Relaxed point defects in Sr4CN4 (Pnma)

Each is one defect in a periodic cell, named by the atoms that it adds and removes. Nearby atoms may have rearranged, and its site needn't be the most stable one. Unless it was free, the lattice is the bulk crystal's, which may come from another functional.

Sr in place of one N atom (C12N47Sr49, charge +2, atomic moments summing to 0.3 μB), relaxed in r2SCAN+rVV10:
108
Lattice="0 -11.4091 0 -12.2694 0 0 0 0 -14.188" pbc="T T T"
Sr -1.657 -6.63 -13.749
Sr -1.657 -2.889 -13.749
Sr -1.718 -10.46 -13.608
N -9.406 -10.462 -13.38
C -8.232 -10.463 -12.981
N -9.236 -6.556 -12.99
N -9.237 -2.955 -12.99
Sr -4.866 -8.537 -12.892
Sr -4.865 -4.757 -12.9
Sr -4.868 -0.978 -12.891
N -7.033 -10.465 -12.662
C -8.04 -6.608 -12.694
C -8.041 -2.904 -12.696
N -0.267 -4.759 -12.459
N -0.27 -8.525 -12.424
N -6.834 -6.653 -12.414
N -6.835 -2.859 -12.418
N -0.271 -0.989 -12.426
N -3.567 -10.462 -11.88
N -3.533 -6.656 -11.881
N -3.534 -2.858 -11.878
Sr -11.314 -10.462 -11.418
Sr -11.384 -6.601 -11.239
Sr -11.384 -2.912 -11.24
Sr -2.145 -8.529 -10.768
Sr -2.152 -4.757 -10.788
Sr -2.145 -0.985 -10.767
Sr -8.228 -8.535 -10.477
Sr -8.258 -4.756 -10.452
Sr -8.228 -0.977 -10.476
Sr -5.063 -10.463 -9.775
Sr -5.118 -6.639 -9.813
Sr -5.119 -2.874 -9.81
N -9.607 -10.459 -9.484
N -9.643 -6.641 -9.352
N -9.643 -2.872 -9.352
N -0.734 -10.462 -9.137
N -0.715 -6.629 -8.994
N -0.716 -2.882 -8.996
N -6.342 -8.564 -8.842
N -6.362 -4.757 -8.825
N -6.34 -0.951 -8.843
C -1.87 -10.462 -8.644
C -1.878 -6.642 -8.557
C -1.877 -2.87 -8.557
Sr -10.98 -8.597 -8.388
Sr -10.98 -0.916 -8.391
Sr -10.894 -4.755 -8.223
N -2.999 -10.462 -8.136
N -3.025 -6.658 -8.103
N -3.024 -2.855 -8.101
Sr -7.648 -10.463 -7.566
Sr -7.682 -6.629 -7.51
Sr -7.68 -2.882 -7.513
Sr -4.63 -8.516 -6.696
Sr -4.621 -4.755 -6.684
Sr -4.63 -0.995 -6.697
N -9.061 -8.486 -6.157
N -9.052 -1.027 -6.157
N -9.345 -4.757 -5.972
Sr -1.53 -10.458 -5.883
C -10.17 -1.477 -5.85
C -10.181 -8.044 -5.842
Sr -1.367 -6.613 -5.824
Sr -1.368 -2.898 -5.821
N -11.353 -1.652 -5.556
N -11.363 -7.878 -5.54
C -10.477 -4.759 -5.469
N -5.917 -6.635 -5.359
N -5.916 -2.877 -5.36
N -5.897 -10.459 -5.345
Sr -10.25 -10.467 -4.958
N -11.617 -4.761 -4.986
N -2.625 -8.527 -4.723
N -2.668 -4.756 -4.719
N -2.622 -0.982 -4.723
Sr -7.223 -4.756 -4.355
Sr -7.142 -8.538 -4.344
Sr -7.136 -0.973 -4.342
Sr -4.075 -10.46 -3.711
Sr -4.098 -6.623 -3.698
Sr -4.096 -2.888 -3.697
Sr -10.22 -6.661 -3.272
Sr -10.223 -2.852 -3.272
Sr -1.096 -8.526 -2.745
Sr -1.024 -4.756 -2.727
Sr -1.105 -0.989 -2.736
N -8.726 -8.568 -2.272
N -8.729 -0.942 -2.276
N -8.804 -4.756 -2.196
N -5.384 -8.531 -1.853
N -5.385 -0.976 -1.859
Sr -10.081 -10.46 -1.819
N -5.481 -4.753 -1.787
N -12.092 -6.723 -1.636
N -12.093 -2.791 -1.638
C -4.216 -8.568 -1.426
C -4.294 -4.757 -1.418
C -4.22 -0.946 -1.426
Sr -7.123 -10.46 -1.324
Sr -7.451 -6.626 -1.225
Sr -7.452 -2.883 -1.226
N -3.076 -8.606 -0.963
N -3.129 -4.761 -1.014
N -3.082 -0.914 -0.957
Sr -10.783 -4.755 -0.294
Sr -10.817 -8.161 -0.012
Sr -10.819 -1.354 -0.014

Sr in place of one N atom (C12N47Sr49, charge +4, atomic moments summing to 0.3 μB), loosely relaxed in r2SCAN+rVV10:
108
Lattice="0 -11.4091 0 -12.2694 0 0 0 0 -14.188" pbc="T T T"
Sr -1.686 -6.626 -13.784
Sr -1.688 -2.889 -13.779
Sr -1.737 -10.464 -13.633
N -9.332 -10.472 -13.232
N -9.159 -6.482 -13.049
N -9.155 -3.047 -13.044
C -8.131 -10.466 -12.928
Sr -4.857 -8.541 -12.902
Sr -4.859 -4.755 -12.893
Sr -4.854 -0.973 -12.9
N -6.92 -10.46 -12.669
C -7.985 -6.582 -12.683
C -7.982 -2.933 -12.681
N -0.25 -8.55 -12.521
N -0.225 -4.759 -12.534
N -0.249 -0.966 -12.516
N -6.8 -6.664 -12.334
N -6.799 -2.837 -12.332
N -3.514 -10.459 -11.886
N -3.501 -6.662 -11.899
N -3.502 -2.852 -11.899
Sr -11.302 -10.46 -11.433
Sr -11.376 -6.602 -11.266
Sr -11.382 -2.917 -11.262
Sr -2.125 -8.535 -10.786
Sr -2.143 -4.755 -10.815
Sr -2.13 -0.981 -10.786
Sr -8.215 -8.554 -10.471
Sr -8.252 -4.758 -10.453
Sr -8.214 -0.955 -10.473
Sr -5.047 -10.461 -9.78
Sr -5.132 -6.648 -9.833
Sr -5.128 -2.863 -9.837
N -9.622 -10.461 -9.411
N -9.637 -6.657 -9.38
N -9.636 -2.852 -9.378
N -0.699 -10.462 -9.038
N -0.69 -6.635 -9.012
N -0.69 -2.881 -9.009
N -6.337 -8.575 -8.813
N -6.361 -4.755 -8.827
N -6.339 -0.938 -8.811
C -1.852 -10.46 -8.574
C -1.858 -6.655 -8.586
C -1.859 -2.858 -8.585
Sr -10.939 -8.565 -8.395
Sr -10.94 -0.946 -8.392
Sr -10.893 -4.758 -8.274
N -2.985 -10.459 -8.081
N -3.008 -6.681 -8.14
N -3.008 -2.83 -8.14
Sr -7.638 -10.457 -7.527
Sr -7.675 -6.64 -7.505
Sr -7.674 -2.876 -7.502
Sr -4.592 -8.52 -6.717
Sr -4.597 -4.754 -6.738
Sr -4.59 -0.992 -6.718
N -9.21 -8.446 -6.018
N -9.276 -4.754 -6.033
N -9.211 -1.059 -6.021
Sr -1.36 -6.634 -5.862
Sr -1.36 -2.877 -5.864
Sr -1.358 -10.459 -5.849
C -10.411 -8.383 -5.727
C -10.41 -1.127 -5.724
C -10.417 -4.757 -5.563
N -11.605 -8.446 -5.405
N -5.87 -6.627 -5.388
N -5.87 -2.883 -5.389
N -11.604 -1.068 -5.399
N -6.066 -10.458 -5.265
N -11.583 -4.759 -5.126
N -2.64 -8.553 -4.751
N -2.618 -4.755 -4.78
N -2.64 -0.957 -4.751
Sr -7.181 -4.754 -4.398
Sr -9.652 -10.457 -4.287
Sr -7.07 -8.441 -4.315
Sr -7.071 -1.071 -4.315
Sr -4.071 -10.46 -3.742
Sr -4.048 -6.603 -3.722
Sr -4.05 -2.909 -3.723
Sr -10.239 -6.69 -3.363
Sr -10.237 -2.825 -3.361
Sr -1.104 -8.518 -2.79
Sr -1.03 -4.756 -2.764
Sr -1.105 -0.997 -2.789
N -8.893 -8.713 -2.313
N -8.832 -4.76 -2.264
N -8.884 -0.81 -2.317
N -5.455 -8.48 -1.879
N -5.453 -1.031 -1.88
N -12.098 -6.716 -1.713
N -5.549 -4.756 -1.719
N -12.098 -2.794 -1.712
C -4.279 -8.551 -1.476
C -4.277 -0.963 -1.476
Sr -10.222 -10.473 -1.417
Sr -7.149 -10.461 -1.376
C -4.341 -4.757 -1.421
Sr -7.508 -6.627 -1.243
Sr -7.509 -2.886 -1.246
N -3.153 -4.758 -1.095
N -3.126 -8.625 -1.048
N -3.124 -0.892 -1.046
Sr -10.802 -4.757 -0.358
Sr -10.803 -7.981 -0.015
Sr -10.805 -1.548 -0.001

Sr in place of one N atom (C12N47Sr49, charge -2, atomic moments summing to 0.6 μB), loosely relaxed in r2SCAN+rVV10:
108
Lattice="0 -11.4091 0 -12.2694 0 0 0 0 -14.188" pbc="T T T"
Sr -1.646 -10.392 -13.724
Sr -1.546 -6.617 -13.741
Sr -1.657 -2.87 -13.722
Sr -8.347 -0.671 -13.515
N -8.834 -3.278 -13.257
N -9.12 -6.641 -13.201
C -6.727 -10.242 -13.095
Sr -4.734 -8.499 -12.902
Sr -4.763 -0.87 -12.857
Sr -4.806 -4.669 -12.845
C -7.988 -6.587 -12.711
C -7.789 -3.163 -12.597
N -0.223 -8.536 -12.465
N -0.169 -4.708 -12.465
N -0.372 -0.972 -12.512
N -6.838 -6.538 -12.246
N -6.783 -10.739 -11.88
N -3.387 -10.366 -11.78
N -3.441 -6.555 -11.823
N -6.825 -2.983 -11.841
N -3.459 -2.852 -11.769
Sr -11.171 -6.654 -11.499
Sr -11.14 -2.785 -11.53
Sr -11.333 -10.518 -11.392
Sr -2.051 -8.495 -10.752
Sr -2.022 -4.715 -10.758
Sr -2.09 -0.941 -10.752
Sr -8.17 -8.752 -10.646
Sr -8.234 -4.797 -10.375
Sr -8.143 -0.969 -10.272
Sr -5.164 -6.65 -9.871
Sr -5.127 -10.506 -9.822
Sr -5.151 -2.863 -9.776
N -9.673 -6.695 -9.415
N -9.665 -10.495 -9.318
N -9.696 -2.897 -9.342
N -0.711 -10.448 -8.919
N -6.358 -8.582 -8.84
N -0.74 -6.616 -8.831
N -0.737 -2.807 -8.801
N -6.378 -4.78 -8.727
N -6.337 -0.985 -8.601
C -1.886 -10.457 -8.508
C -1.937 -6.631 -8.497
C -1.93 -2.834 -8.455
Sr -10.919 -8.577 -8.376
Sr -10.981 -4.787 -8.364
Sr -10.957 -0.98 -8.311
N -3.032 -10.47 -8.056
N -3.108 -6.654 -8.115
N -3.094 -2.866 -8.053
Sr -7.715 -6.724 -7.562
Sr -7.692 -10.449 -7.461
Sr -7.709 -2.878 -7.406
Sr -4.619 -8.554 -6.761
Sr -4.645 -4.757 -6.723
Sr -4.631 -0.947 -6.67
N -9.292 -8.579 -6.101
N -9.296 -4.831 -6.103
N -9.259 -0.974 -5.97
Sr -1.333 -10.44 -5.809
Sr -1.345 -6.634 -5.829
Sr -1.347 -2.836 -5.792
C -10.433 -8.557 -5.632
C -10.436 -4.75 -5.64
C -10.43 -0.933 -5.584
N -5.931 -6.663 -5.458
N -5.977 -10.427 -5.363
N -6.01 -2.861 -5.302
N -11.6 -8.527 -5.207
N -11.603 -4.685 -5.217
N -11.619 -0.906 -5.226
N -2.646 -8.521 -4.822
N -2.657 -4.74 -4.798
N -2.667 -0.926 -4.807
Sr -7.219 -8.497 -4.434
Sr -7.231 -4.819 -4.416
Sr -7.173 -0.916 -4.299
Sr -4.099 -10.397 -3.787
Sr -4.118 -6.636 -3.804
Sr -4.121 -2.857 -3.739
Sr -10.274 -6.633 -3.4
Sr -10.202 -10.444 -3.28
Sr -10.263 -2.818 -3.343
Sr -1.09 -8.51 -2.73
Sr -1.122 -4.762 -2.702
Sr -1.234 -0.929 -2.726
N -8.817 -8.456 -2.41
N -8.851 -4.758 -2.394
N -5.385 -0.865 -2.308
N -5.372 -8.378 -2.051
N -8.827 -0.917 -2.052
N -5.462 -4.835 -2.014
N -12.183 -10.443 -1.786
N -12.172 -2.834 -1.778
N -12.085 -6.633 -1.692
C -4.369 -0.898 -1.6
Sr -7.172 -10.232 -1.46
C -4.255 -8.447 -1.516
C -4.332 -4.807 -1.496
Sr -7.379 -2.947 -1.48
Sr -7.537 -6.649 -1.275
N -3.144 -8.501 -0.978
N -3.209 -4.779 -0.983
N -3.301 -0.943 -0.973
Sr -11.14 -0.918 -0.503
Sr -10.739 -8.536 -0.391
Sr -10.722 -4.738 -0.418

C in place of one N atom (C13N47Sr48, charge -1), relaxed in r2SCAN+rVV10:
108
Lattice="0 -11.4091 0 -12.2694 0 0 0 0 -14.188" pbc="T T T"
Sr -1.527 -10.46 -13.766
Sr -1.535 -6.664 -13.769
Sr -1.535 -2.847 -13.771
N -9.247 -10.457 -13.199
N -9.114 -6.64 -13.188
N -9.114 -2.865 -13.187
Sr -4.775 -8.586 -12.903
Sr -4.759 -4.754 -12.896
Sr -4.775 -0.923 -12.903
C -8.054 -10.458 -12.766
C -7.965 -6.612 -12.735
C -7.965 -2.895 -12.735
N -0.207 -8.543 -12.464
N -0.19 -4.754 -12.473
N -0.206 -0.966 -12.464
C -6.809 -10.459 -12.373
N -6.798 -6.582 -12.313
N -6.797 -2.926 -12.313
N -3.391 -10.458 -11.86
N -3.453 -6.646 -11.846
N -3.452 -2.861 -11.847
Sr -11.204 -10.457 -11.471
Sr -11.191 -6.655 -11.474
Sr -11.191 -2.855 -11.474
Sr -2.04 -8.555 -10.797
Sr -2.033 -4.754 -10.802
Sr -2.041 -0.951 -10.797
Sr -8.172 -8.597 -10.531
Sr -8.177 -4.754 -10.468
Sr -8.171 -0.91 -10.531
Sr -5.114 -10.459 -9.882
Sr -5.092 -6.658 -9.837
Sr -5.091 -2.852 -9.837
N -9.617 -10.458 -9.397
N -9.61 -6.649 -9.425
N -9.61 -2.857 -9.425
N -0.686 -10.458 -8.906
N -0.685 -6.649 -8.919
N -0.685 -2.859 -8.92
N -6.339 -8.552 -8.805
N -6.341 -4.755 -8.796
N -6.34 -0.958 -8.804
C -1.87 -10.459 -8.524
C -1.865 -6.651 -8.527
C -1.865 -2.856 -8.528
Sr -10.909 -8.556 -8.391
Sr -10.92 -4.753 -8.387
Sr -10.91 -0.952 -8.39
N -3.03 -10.459 -8.104
N -3.021 -6.655 -8.096
N -3.021 -2.854 -8.096
Sr -7.674 -10.459 -7.523
Sr -7.685 -6.671 -7.516
Sr -7.685 -2.839 -7.516
Sr -4.605 -8.563 -6.703
Sr -4.607 -4.753 -6.694
Sr -4.605 -0.944 -6.703
N -9.268 -8.558 -6.082
N -9.278 -4.753 -6.093
N -9.268 -0.948 -6.082
Sr -1.352 -10.459 -5.802
Sr -1.357 -6.655 -5.802
Sr -1.358 -2.853 -5.801
C -10.42 -8.558 -5.639
C -10.428 -4.754 -5.645
C -10.42 -0.95 -5.639
N -5.929 -10.458 -5.379
N -5.938 -6.653 -5.377
N -5.939 -2.853 -5.378
N -11.593 -8.556 -5.227
N -11.601 -4.754 -5.231
N -11.593 -0.952 -5.227
N -2.664 -8.558 -4.769
N -2.672 -4.756 -4.772
N -2.664 -0.95 -4.769
Sr -7.189 -8.559 -4.361
Sr -7.208 -4.754 -4.379
Sr -7.188 -0.947 -4.361
Sr -4.088 -10.459 -3.723
Sr -4.098 -6.657 -3.727
Sr -4.097 -2.852 -3.728
Sr -10.201 -10.46 -3.363
Sr -10.224 -6.657 -3.369
Sr -10.226 -2.852 -3.368
Sr -1.047 -8.561 -2.719
Sr -1.066 -4.752 -2.72
Sr -1.048 -0.948 -2.719
N -8.802 -8.54 -2.327
N -8.799 -4.754 -2.328
N -8.802 -0.969 -2.327
N -5.446 -8.541 -1.889
N -5.453 -4.754 -1.877
N -5.446 -0.967 -1.89
N -12.06 -10.458 -1.727
N -12.074 -6.648 -1.716
N -12.073 -2.86 -1.716
C -4.278 -8.553 -1.464
C -4.284 -4.755 -1.455
C -4.278 -0.956 -1.464
Sr -7.487 -6.659 -1.284
Sr -7.486 -2.849 -1.284
Sr -7.492 -10.458 -1.213
N -3.129 -8.568 -1.012
N -3.136 -4.756 -1.001
N -3.129 -0.944 -1.012
Sr -10.699 -8.578 -0.386
Sr -10.724 -4.752 -0.414
Sr -10.7 -0.928 -0.388
